Relaxed crystal structures

Cs4Tc6S13 (C2/c), relaxed in r2SCAN+rVV10:
{"group": "C2/c", "cell": {"a": 9.963, "b": 17.115, "c": 13.59, "beta": 100.71}, "sites": [["Cs", "8f", 0.2027, 0.0196, 0.278], ["Cs", "8f", 0.2195, 0.3783, 0.4185], ["Tc", "8f", 0.1329, 0.2161, 0.0785], ["Tc", "8f", 0.142, 0.2049, 0.8905], ["Tc", "8f", 0.1521, 0.3415, 0.9769], ["S", "4e", 0, 0.8608, 0.25], ["S", "8f", 0.007, 0.4642, 0.9373], ["S", "8f", 0.0422, 0.1818, 0.3263], ["S", "8f", 0.0466, 0.2616, 0.5517], ["S", "8f", 0.1316, 0.0912, 0.9951], ["S", "8f", 0.1483, 0.3431, 0.1521], ["S", "8f", 0.167, 0.3225, 0.8048]]}

CsAu3S2 (P-3m1), relaxed in r2SCAN+rVV10:
{"group": "P-3m1", "cell": {"a": 6.219, "c": 4.984}, "sites": [["Cs", "1a", 0, 0, 0], ["Au", "3f", 0.5, 0, 0.5], ["S", "2d", "1/3", "2/3", 0.2022]]}

CsAg3S2 (P-3m1), relaxed in r2SCAN+rVV10:
{"group": "P-3m1", "cell": {"a": 5.903, "c": 5.759}, "sites": [["Cs", "1a", 0, 0, 0], ["Ag", "3f", 0.5, 0, 0.5], ["S", "2d", "1/3", "2/3", 0.2113]]}

Cs2Hg6S7 (P42nm), relaxed in r2SCAN+rVV10:
{"group": "P4_2nm", "cell": {"a": 14.412, "c": 4.094}, "sites": [["Cs", "4c", 0.3478, 0.3478, 0.98], ["Hg", "8d", 0.0815, 0.3534, 0.0126], ["Hg", "4c", 0.1003, 0.1003, 0.5204], ["S", "8d", 0.9129, 0.331, 0.0101], ["S", "4c", 0.1761, 0.1761, 0.0763], ["S", "2a", 0, 0, 0.8436]]}

Cs2Hg6S7 (P42nm), relaxed in r2SCAN+rVV10:
{"group": "P4_2nm", "cell": {"a": 14.007, "c": 4.173}, "sites": [["Cs", "4c", 0.3306, 0.3306, 0], ["Hg", "8d", 0.0749, 0.3481, 0.4914], ["Hg", "4c", 0.0985, 0.0985, 0.8921], ["S", "8d", 0.9795, 0.3062, -0.0078], ["S", "4c", 0.1837, 0.1837, 0.494], ["S", "2a", 0, 0, 0.2166]]}

CsPaS3 (P63/mmc), relaxed in r2SCAN+rVV10:
{"group": "P6_3/mmc", "cell": {"a": 7.553, "c": 12.847}, "sites": [["Cs", "2a", 0, 0, 0], ["Cs", "2d", "1/3", "2/3", 0.75], ["Pa", "4f", "1/3", "2/3", 0.113], ["S", "6g", 0.5, 0, 0], ["S", "6h", 0.1818, 0.3636, 0.25]]}

CsPaS3 (R-3m), relaxed in r2SCAN+rVV10:
{"group": "R-3m", "cell": {"a": 7.507, "c": 29.725}, "sites": [["Cs", "3a", 0, 0, 0], ["Cs", "6c", 0, 0, 0.2204], ["Pa", "3b", 0, 0, 0.5], ["Pa", "6c", 0, 0, 0.3823], ["S", "9e", 0.5, 0, 0], ["S", "18h", 0.1797, 0.8203, 0.108]]}

CsPaS3 (P63/mmc), relaxed in r2SCAN:
{"group": "P6_3/mmc", "cell": {"a": 7.633, "c": 12.871}, "sites": [["Cs", "2a", 0, 0, 0], ["Cs", "2d", "1/3", "2/3", 0.75], ["Pa", "4f", "1/3", "2/3", 0.1122], ["S", "6g", 0.5, 0, 0], ["S", "6h", 0.1843, 0.3686, 0.25]]}

CsPaS3 (P63/mmc), relaxed in r2SCAN+rVV10:
{"group": "P6_3/mmc", "cell": {"a": 7.534, "c": 18.789}, "sites": [["Cs", "2b", 0, 0, 0.25], ["Cs", "4f", "1/3", "2/3", 0.0916], ["Pa", "2a", 0, 0, 0], ["Pa", "4f", "1/3", "2/3", 0.8442], ["S", "6h", 0.5152, 0.0304, 0.25], ["S", "12k", 0.8357, 0.6714, 0.0806]]}

CsPaS3 (Cmcm), relaxed in r2SCAN+rVV10:
{"group": "Cmcm", "cell": {"a": 4.034, "b": 14.543, "c": 10.224}, "sites": [["Cs", "4c", 0, 0.7424, 0.25], ["Pa", "4a", 0, 0, 0], ["S", "4c", 0, 0.0427, 0.25], ["S", "8f", 0, 0.3849, 0.0407]]}

CsPaS3 (Pnma), relaxed in r2SCAN+rVV10:
{"group": "Pnma", "cell": {"a": 9.49, "b": 4.112, "c": 15.933}, "sites": [["Cs", "4c", 0.434, 0.25, 0.8228], ["Pa", "4c", 0.1687, 0.25, 0.0556], ["S", "4c", 0.2701, 0.25, 0.1966], ["S", "4c", 0.1828, 0.25, 0.4996], ["S", "4c", 0.0149, 0.25, 0.9082]]}
